Relaxed structures from a DFT study of AlI4 adsorbed on Al-terminated Al3Ta(110)

They can include metastable forms and reference structures, such as a clean host or a free molecule. Learned potentials proposed many of the starting structures, and made any amorphous part.

A slab (Al67I4Ta18), relaxed in rev-vdW-DF2 with the first 48 atoms held:
89
Lattice="10.8783 0 0 -2.7196 12.8247 0 0 0 27.5" pbc="T T F"
Al 1.36 2.138 6
Al 4.079 2.138 6
Al 6.799 2.138 6
Al 9.518 2.138 6
Al -1.36 6.412 6
Al 1.36 6.412 6
Al 4.079 6.412 6
Al 6.799 6.412 6
Al -1.36 10.687 6
Al 1.36 10.687 6
Al 4.079 10.687 6
Al 6.799 10.687 6
Al 0 0 7.36
Ta 2.72 0 7.36
Al 5.439 0 7.36
Ta 8.159 0 7.36
Ta 0 4.275 7.36
Al 2.72 4.275 7.36
Ta 5.439 4.275 7.36
Al 8.159 4.275 7.36
Al 0 8.55 7.36
Ta 2.72 8.55 7.36
Al 5.439 8.55 7.36
Ta 8.159 8.55 7.36
Al 1.36 2.138 8.72
Al 4.079 2.138 8.72
Al 6.799 2.138 8.72
Al 9.518 2.138 8.72
Al -1.36 6.412 8.72
Al 1.36 6.412 8.72
Al 4.079 6.412 8.72
Al 6.799 6.412 8.72
Al -1.36 10.687 8.72
Al 1.36 10.687 8.72
Al 4.079 10.687 8.72
Al 6.799 10.687 8.72
Ta 0 0 10.079
Al 2.72 0 10.079
Ta 5.439 0 10.079
Al 8.159 0 10.079
Al 0 4.275 10.079
Ta 2.72 4.275 10.079
Al 5.439 4.275 10.079
Ta 8.159 4.275 10.079
Ta 0 8.55 10.079
Al 2.72 8.55 10.079
Ta 5.439 8.55 10.079
Al 8.159 8.55 10.079
Al 1.363 2.143 11.409
Al 4.077 2.147 11.412
Al 6.793 2.138 11.431
Al -1.36 6.412 11.42
Al 1.362 6.413 11.415
Al 4.084 6.415 11.417
Al 6.802 6.415 11.421
Al -1.365 10.691 11.401
Al 1.359 10.689 11.419
Al 4.079 10.686 11.408
Al 6.796 10.687 11.432
Al 9.521 2.128 11.454
Ta 2.715 0.015 12.748
Ta 5.418 12.81 12.716
Ta 0.01 4.274 12.759
Ta 5.443 4.266 12.776
Ta 2.724 8.542 12.802
Ta 8.163 8.572 12.8
Al 5.433 0.029 13
Al 10.861 0.013 12.967
Al 2.722 4.258 12.952
Al 0.005 8.546 13.002
Al 5.447 8.577 13.042
Al 8.165 4.218 13.058
Al -1.337 10.702 14.036
Al 4.067 10.725 14.034
Al 1.342 2.149 14.142
Al 4.089 2.152 14.124
Al 1.35 6.389 14.055
Al 4.096 6.393 14.057
Al 6.811 6.405 14.059
Al 9.518 6.404 14.057
Al 1.355 10.713 14.062
Al 6.809 2.088 14.183
Al 9.541 2.123 14.19
Al 6.786 10.762 14.168
I 2.743 2.43 16.516
Al 9.369 1.343 16.654
I 6.674 1.478 16.946
I 7.249 11.502 16.882
I 10.251 2.388 18.789

A slab (Al67I4Ta18), relaxed in rev-vdW-DF2 with the first 48 atoms held:
89
Lattice="10.8783 0 0 -2.7196 12.8247 0 0 0 27.5" pbc="T T F"
Al 1.36 2.138 6
Al 4.079 2.138 6
Al 6.799 2.138 6
Al 9.518 2.138 6
Al -1.36 6.412 6
Al 1.36 6.412 6
Al 4.079 6.412 6
Al 6.799 6.412 6
Al -1.36 10.687 6
Al 1.36 10.687 6
Al 4.079 10.687 6
Al 6.799 10.687 6
Al 0 0 7.36
Ta 2.72 0 7.36
Al 5.439 0 7.36
Ta 8.159 0 7.36
Ta 0 4.275 7.36
Al 2.72 4.275 7.36
Ta 5.439 4.275 7.36
Al 8.159 4.275 7.36
Al 0 8.55 7.36
Ta 2.72 8.55 7.36
Al 5.439 8.55 7.36
Ta 8.159 8.55 7.36
Al 1.36 2.138 8.72
Al 4.079 2.138 8.72
Al 6.799 2.138 8.72
Al 9.518 2.138 8.72
Al -1.36 6.412 8.72
Al 1.36 6.412 8.72
Al 4.079 6.412 8.72
Al 6.799 6.412 8.72
Al -1.36 10.687 8.72
Al 1.36 10.687 8.72
Al 4.079 10.687 8.72
Al 6.799 10.687 8.72
Ta 0 0 10.079
Al 2.72 0 10.079
Ta 5.439 0 10.079
Al 8.159 0 10.079
Al 0 4.275 10.079
Ta 2.72 4.275 10.079
Al 5.439 4.275 10.079
Ta 8.159 4.275 10.079
Ta 0 8.55 10.079
Al 2.72 8.55 10.079
Ta 5.439 8.55 10.079
Al 8.159 8.55 10.079
Al 1.357 2.133 11.416
Al 4.08 2.137 11.414
Al 6.801 2.14 11.416
Al 9.519 2.137 11.419
Al -1.359 6.412 11.426
Al 1.357 6.408 11.41
Al 4.079 6.409 11.413
Al 6.799 6.413 11.402
Al -1.361 10.684 11.424
Al 1.359 10.689 11.396
Al 4.081 10.691 11.403
Al 6.801 10.687 11.423
Ta 0.002 4.282 12.796
Ta 5.439 4.277 12.791
Ta 8.155 8.548 12.754
Ta 2.717 8.55 12.782
Ta 0.004 12.81 12.784
Ta 5.439 12.815 12.799
Al 5.441 0.01 12.991
Al 2.721 4.271 13.001
Al 8.163 4.299 13.027
Al -0.01 8.549 13.01
Al 5.438 8.558 12.975
Al 8.16 12.791 13.046
Al 1.363 6.408 14.042
Al 6.787 6.442 14.029
Al 1.37 10.693 14.02
Al 4.074 10.688 14.033
Al 1.357 2.132 14.054
Al 4.075 2.128 14.053
Al 6.804 2.135 14.057
Al 9.521 2.137 14.06
Al 4.079 6.419 14.055
Al 9.505 6.444 14.138
Al 6.796 10.628 14.113
Al -1.364 10.66 14.127
I 6.189 9.48 16.994
I -0.755 10.606 16.988
I 9.31 6.46 17.078
Al 8.495 8.798 17.937
I 8.538 8.754 20.432

A slab (Al67I4Ta18), relaxed in rev-vdW-DF2 with the first 48 atoms held:
89
Lattice="10.8783 0 0 -2.7196 12.8247 0 0 0 27.5" pbc="T T F"
Al 1.36 2.138 6
Al 4.079 2.138 6
Al 6.799 2.138 6
Al 9.518 2.138 6
Al -1.36 6.412 6
Al 1.36 6.412 6
Al 4.079 6.412 6
Al 6.799 6.412 6
Al -1.36 10.687 6
Al 1.36 10.687 6
Al 4.079 10.687 6
Al 6.799 10.687 6
Al 0 0 7.36
Ta 2.72 0 7.36
Al 5.439 0 7.36
Ta 8.159 0 7.36
Ta 0 4.275 7.36
Al 2.72 4.275 7.36
Ta 5.439 4.275 7.36
Al 8.159 4.275 7.36
Al 0 8.55 7.36
Ta 2.72 8.55 7.36
Al 5.439 8.55 7.36
Ta 8.159 8.55 7.36
Al 1.36 2.138 8.72
Al 4.079 2.138 8.72
Al 6.799 2.138 8.72
Al 9.518 2.138 8.72
Al -1.36 6.412 8.72
Al 1.36 6.412 8.72
Al 4.079 6.412 8.72
Al 6.799 6.412 8.72
Al -1.36 10.687 8.72
Al 1.36 10.687 8.72
Al 4.079 10.687 8.72
Al 6.799 10.687 8.72
Ta 0 0 10.079
Al 2.72 0 10.079
Ta 5.439 0 10.079
Al 8.159 0 10.079
Al 0 4.275 10.079
Ta 2.72 4.275 10.079
Al 5.439 4.275 10.079
Ta 8.159 4.275 10.079
Ta 0 8.55 10.079
Al 2.72 8.55 10.079
Ta 5.439 8.55 10.079
Al 8.159 8.55 10.079
Al 1.359 2.138 11.4
Al 4.079 2.135 11.414
Al 6.801 2.134 11.409
Al 9.518 2.138 11.428
Al -1.359 6.409 11.422
Al 1.358 6.412 11.424
Al 4.078 6.416 11.402
Al 6.8 6.415 11.397
Al -1.359 10.683 11.418
Al 1.358 10.682 11.415
Al 4.079 10.689 11.416
Al 6.799 10.692 11.415
Ta 8.156 0.011 12.793
Ta 0.004 4.273 12.754
Ta 5.442 4.276 12.782
Ta 2.72 8.538 12.796
Ta 8.155 8.537 12.786
Ta 0 12.822 12.794
Al -0.004 0.022 13.028
Al 2.721 4.282 12.976
Al 8.168 4.275 13.009
Al -0.002 8.514 13.043
Al 5.437 8.562 12.993
Al 2.717 12.823 13.001
Al 6.797 2.134 14.043
Al 1.371 2.166 14.028
Al 4.084 6.412 14.032
Al 6.787 6.418 14.02
Al 4.08 2.144 14.056
Al 9.532 2.169 14.137
Al 1.365 6.353 14.112
Al 9.523 6.384 14.127
Al -1.365 10.678 14.056
Al 1.358 10.68 14.055
Al 4.081 10.69 14.055
Al 6.803 10.684 14.056
I 1.973 5.204 16.998
I 8.911 6.319 16.984
I 9.744 2.176 17.08
Al -0.331 4.519 17.938
I -0.382 4.486 20.433

A slab (Al67I4Ta18), relaxed in rev-vdW-DF2 with the first 48 atoms held:
89
Lattice="10.8783 0 0 -2.7196 12.8247 0 0 0 27.5" pbc="T T F"
Al 1.36 2.138 6
Al 4.079 2.138 6
Al 6.799 2.138 6
Al 9.518 2.138 6
Al -1.36 6.412 6
Al 1.36 6.412 6
Al 4.079 6.412 6
Al 6.799 6.412 6
Al -1.36 10.687 6
Al 1.36 10.687 6
Al 4.079 10.687 6
Al 6.799 10.687 6
Al 0 0 7.36
Ta 2.72 0 7.36
Al 5.439 0 7.36
Ta 8.159 0 7.36
Ta 0 4.275 7.36
Al 2.72 4.275 7.36
Ta 5.439 4.275 7.36
Al 8.159 4.275 7.36
Al 0 8.55 7.36
Ta 2.72 8.55 7.36
Al 5.439 8.55 7.36
Ta 8.159 8.55 7.36
Al 1.36 2.138 8.72
Al 4.079 2.138 8.72
Al 6.799 2.138 8.72
Al 9.518 2.138 8.72
Al -1.36 6.412 8.72
Al 1.36 6.412 8.72
Al 4.079 6.412 8.72
Al 6.799 6.412 8.72
Al -1.36 10.687 8.72
Al 1.36 10.687 8.72
Al 4.079 10.687 8.72
Al 6.799 10.687 8.72
Ta 0 0 10.079
Al 2.72 0 10.079
Ta 5.439 0 10.079
Al 8.159 0 10.079
Al 0 4.275 10.079
Ta 2.72 4.275 10.079
Al 5.439 4.275 10.079
Ta 8.159 4.275 10.079
Ta 0 8.55 10.079
Al 2.72 8.55 10.079
Ta 5.439 8.55 10.079
Al 8.159 8.55 10.079
Al 1.36 2.14 11.413
Al 4.082 2.142 11.41
Al 6.798 2.137 11.426
Al 9.518 2.137 11.402
Al 1.359 6.412 11.414
Al 4.082 6.417 11.416
Al 6.798 6.412 11.419
Al 9.516 6.41 11.416
Al -1.361 10.684 11.403
Al 1.361 10.685 11.396
Al 4.08 10.691 11.424
Al 6.797 10.688 11.423
Ta 2.722 -0.001 12.782
Ta 8.163 0.002 12.754
Ta -0.001 4.273 12.791
Ta 5.437 4.268 12.796
Ta 2.715 8.564 12.783
Ta 8.159 8.56 12.799
Al 5.448 0.001 13.009
Al 2.717 4.279 13.001
Al 8.155 4.251 13.028
Al -0.002 8.54 12.991
Al 5.438 8.584 13.047
Al -2.718 12.816 12.975
Al 4.076 2.141 14.042
Al 9.53 2.108 14.029
Al -1.355 10.687 14.032
Al 1.349 10.681 14.02
Al 1.36 2.131 14.056
Al 6.812 2.106 14.137
Al 1.364 6.422 14.053
Al 4.082 6.418 14.054
Al 6.796 6.413 14.06
Al 9.514 6.414 14.057
Al 4.083 10.714 14.126
Al 6.802 10.747 14.115
I 3.467 10.762 16.986
I 7.403 11.876 16.995
I 7.008 2.08 17.081
Al 5.099 12.564 17.939
I 5.056 12.601 20.433

A slab (Al67I4Ta18), relaxed in rev-vdW-DF2 with the first 48 atoms held:
89
Lattice="10.8783 0 0 -2.7196 12.8247 0 0 0 27.5" pbc="T T F"
Al 1.36 2.138 6
Al 4.079 2.138 6
Al 6.799 2.138 6
Al 9.518 2.138 6
Al -1.36 6.412 6
Al 1.36 6.412 6
Al 4.079 6.412 6
Al 6.799 6.412 6
Al -1.36 10.687 6
Al 1.36 10.687 6
Al 4.079 10.687 6
Al 6.799 10.687 6
Al 0 0 7.36
Ta 2.72 0 7.36
Al 5.439 0 7.36
Ta 8.159 0 7.36
Ta 0 4.275 7.36
Al 2.72 4.275 7.36
Ta 5.439 4.275 7.36
Al 8.159 4.275 7.36
Al 0 8.55 7.36
Ta 2.72 8.55 7.36
Al 5.439 8.55 7.36
Ta 8.159 8.55 7.36
Al 1.36 2.138 8.72
Al 4.079 2.138 8.72
Al 6.799 2.138 8.72
Al 9.518 2.138 8.72
Al -1.36 6.412 8.72
Al 1.36 6.412 8.72
Al 4.079 6.412 8.72
Al 6.799 6.412 8.72
Al -1.36 10.687 8.72
Al 1.36 10.687 8.72
Al 4.079 10.687 8.72
Al 6.799 10.687 8.72
Ta 0 0 10.079
Al 2.72 0 10.079
Ta 5.439 0 10.079
Al 8.159 0 10.079
Al 0 4.275 10.079
Ta 2.72 4.275 10.079
Al 5.439 4.275 10.079
Ta 8.159 4.275 10.079
Ta 0 8.55 10.079
Al 2.72 8.55 10.079
Ta 5.439 8.55 10.079
Al 8.159 8.55 10.079
Al 1.362 2.134 11.409
Al 4.079 2.138 11.428
Al 6.798 2.138 11.4
Al 9.518 2.135 11.414
Al -1.361 6.416 11.402
Al 1.361 6.415 11.397
Al 4.08 6.409 11.422
Al 6.797 6.412 11.424
Al -1.36 10.689 11.416
Al 1.36 10.692 11.415
Al 4.08 10.683 11.418
Al 6.798 10.682 11.415
Ta 2.717 0.011 12.793
Ta 0.003 4.276 12.782
Ta 5.444 4.273 12.754
Ta 2.716 8.537 12.786
Ta 8.159 8.539 12.796
Ta 5.439 12.822 12.794
Al 5.435 0.022 13.028
Al 2.729 4.275 13.009
Al 8.161 4.282 12.976
Al 5.437 8.514 13.043
Al -0.002 8.562 12.993
Al 8.156 12.822 13.001
Al 1.357 2.134 14.042
Al 6.809 2.166 14.029
Al -1.356 6.412 14.033
Al 1.348 6.418 14.02
Al 9.519 2.143 14.056
Al 4.093 2.169 14.137
Al 4.085 6.385 14.128
Al 6.804 6.353 14.11
Al -1.358 10.69 14.056
Al 1.363 10.684 14.056
Al 4.074 10.678 14.056
Al 6.797 10.68 14.055
I 7.416 5.181 17.001
I 3.487 6.332 16.986
I 4.283 2.18 17.08
Al 5.106 4.515 17.94
I 5.052 4.478 20.434

A slab (Al67I4Ta18), relaxed in rev-vdW-DF2 with the first 48 atoms held:
89
Lattice="10.8783 0 0 -2.7196 12.8247 0 0 0 27.5" pbc="T T F"
Al 1.36 2.138 6
Al 4.079 2.138 6
Al 6.799 2.138 6
Al 9.518 2.138 6
Al -1.36 6.412 6
Al 1.36 6.412 6
Al 4.079 6.412 6
Al 6.799 6.412 6
Al -1.36 10.687 6
Al 1.36 10.687 6
Al 4.079 10.687 6
Al 6.799 10.687 6
Al 0 0 7.36
Ta 2.72 0 7.36
Al 5.439 0 7.36
Ta 8.159 0 7.36
Ta 0 4.275 7.36
Al 2.72 4.275 7.36
Ta 5.439 4.275 7.36
Al 8.159 4.275 7.36
Al 0 8.55 7.36
Ta 2.72 8.55 7.36
Al 5.439 8.55 7.36
Ta 8.159 8.55 7.36
Al 1.36 2.138 8.72
Al 4.079 2.138 8.72
Al 6.799 2.138 8.72
Al 9.518 2.138 8.72
Al -1.36 6.412 8.72
Al 1.36 6.412 8.72
Al 4.079 6.412 8.72
Al 6.799 6.412 8.72
Al -1.36 10.687 8.72
Al 1.36 10.687 8.72
Al 4.079 10.687 8.72
Al 6.799 10.687 8.72
Ta 0 0 10.079
Al 2.72 0 10.079
Ta 5.439 0 10.079
Al 8.159 0 10.079
Al 0 4.275 10.079
Ta 2.72 4.275 10.079
Al 5.439 4.275 10.079
Ta 8.159 4.275 10.079
Ta 0 8.55 10.079
Al 2.72 8.55 10.079
Ta 5.439 8.55 10.079
Al 8.159 8.55 10.079
Al 1.362 2.138 11.43
Al 4.075 2.137 11.43
Al 6.794 2.138 11.419
Al 9.523 2.138 11.421
Al 1.36 6.412 11.406
Al 4.085 6.413 11.408
Al 6.799 6.412 11.411
Al 9.513 6.411 11.408
Al -1.356 10.687 11.43
Al 1.356 10.687 11.43
Al 4.074 10.686 11.421
Al 6.803 10.687 11.42
Ta 8.159 0 12.777
Ta -0.008 4.282 12.774
Ta 5.448 4.273 12.766
Ta 2.729 8.543 12.773
Ta 8.151 8.552 12.766
Ta 2.72 0 12.895
Al 2.72 4.285 12.93
Al 0.001 8.541 12.929
Al 10.865 0.001 13.015
Al 8.159 4.279 13.003
Al 5.44 8.546 13.003
Al 2.734 12.822 13.015
Al -1.359 6.423 14.05
Al 4.081 6.402 14.05
Al 6.8 6.413 14.046
Al 6.818 2.141 14.07
Al 9.501 2.142 14.072
Al 1.315 2.219 14.143
Al 4.126 2.217 14.14
Al 1.361 6.413 14.052
Al -1.404 10.608 14.142
Al 1.407 10.605 14.143
Al 4.099 10.683 14.072
Al 6.783 10.684 14.071
Al 2.721 0.003 15.61
I 2.718 3.196 16.444
I 0.005 9.628 16.442
I 0.518 -0.001 17.041
I 4.923 0.003 17.041

A slab (Al67I4Ta18), relaxed in rev-vdW-DF2 with the first 48 atoms held:
89
Lattice="10.8783 0 0 -2.7196 12.8247 0 0 0 27.5" pbc="T T F"
Al 1.36 2.138 6
Al 4.079 2.138 6
Al 6.799 2.138 6
Al 9.518 2.138 6
Al -1.36 6.412 6
Al 1.36 6.412 6
Al 4.079 6.412 6
Al 6.799 6.412 6
Al -1.36 10.687 6
Al 1.36 10.687 6
Al 4.079 10.687 6
Al 6.799 10.687 6
Al 0 0 7.36
Ta 2.72 0 7.36
Al 5.439 0 7.36
Ta 8.159 0 7.36
Ta 0 4.275 7.36
Al 2.72 4.275 7.36
Ta 5.439 4.275 7.36
Al 8.159 4.275 7.36
Al 0 8.55 7.36
Ta 2.72 8.55 7.36
Al 5.439 8.55 7.36
Ta 8.159 8.55 7.36
Al 1.36 2.138 8.72
Al 4.079 2.138 8.72
Al 6.799 2.138 8.72
Al 9.518 2.138 8.72
Al -1.36 6.412 8.72
Al 1.36 6.412 8.72
Al 4.079 6.412 8.72
Al 6.799 6.412 8.72
Al -1.36 10.687 8.72
Al 1.36 10.687 8.72
Al 4.079 10.687 8.72
Al 6.799 10.687 8.72
Ta 0 0 10.079
Al 2.72 0 10.079
Ta 5.439 0 10.079
Al 8.159 0 10.079
Al 0 4.275 10.079
Ta 2.72 4.275 10.079
Al 5.439 4.275 10.079
Ta 8.159 4.275 10.079
Ta 0 8.55 10.079
Al 2.72 8.55 10.079
Ta 5.439 8.55 10.079
Al 8.159 8.55 10.079
Al 1.363 2.137 11.43
Al 4.075 2.137 11.431
Al 6.794 2.138 11.419
Al 9.523 2.138 11.422
Al 1.36 6.412 11.406
Al 4.085 6.414 11.407
Al 6.799 6.412 11.411
Al 9.512 6.411 11.409
Al -1.356 10.687 11.429
Al 1.356 10.688 11.429
Al 4.075 10.686 11.42
Al 6.803 10.686 11.42
Ta 8.158 -0.001 12.777
Ta -0.009 4.281 12.774
Ta 5.448 4.273 12.766
Ta 2.729 8.542 12.774
Ta 8.15 8.552 12.766
Ta 2.719 -0.001 12.894
Al 2.719 4.283 12.93
Al 0 8.539 12.931
Al 10.865 0.002 13.015
Al 8.158 4.278 13.004
Al 5.44 8.545 13.003
Al 2.733 12.823 13.016
Al 4.08 6.402 14.049
Al 6.799 6.412 14.046
Al 6.816 2.14 14.07
Al 9.499 2.141 14.073
Al 1.314 2.216 14.144
Al 4.124 2.217 14.145
Al -1.361 6.422 14.052
Al 1.36 6.412 14.052
Al -1.405 10.608 14.139
Al 1.406 10.604 14.14
Al 4.099 10.682 14.071
Al 6.782 10.683 14.07
Al 0.002 12.815 15.611
I 2.73 3.212 16.439
I 0.003 9.636 16.446
I 0.514 0.016 17.038
I 4.937 0.011 17.026
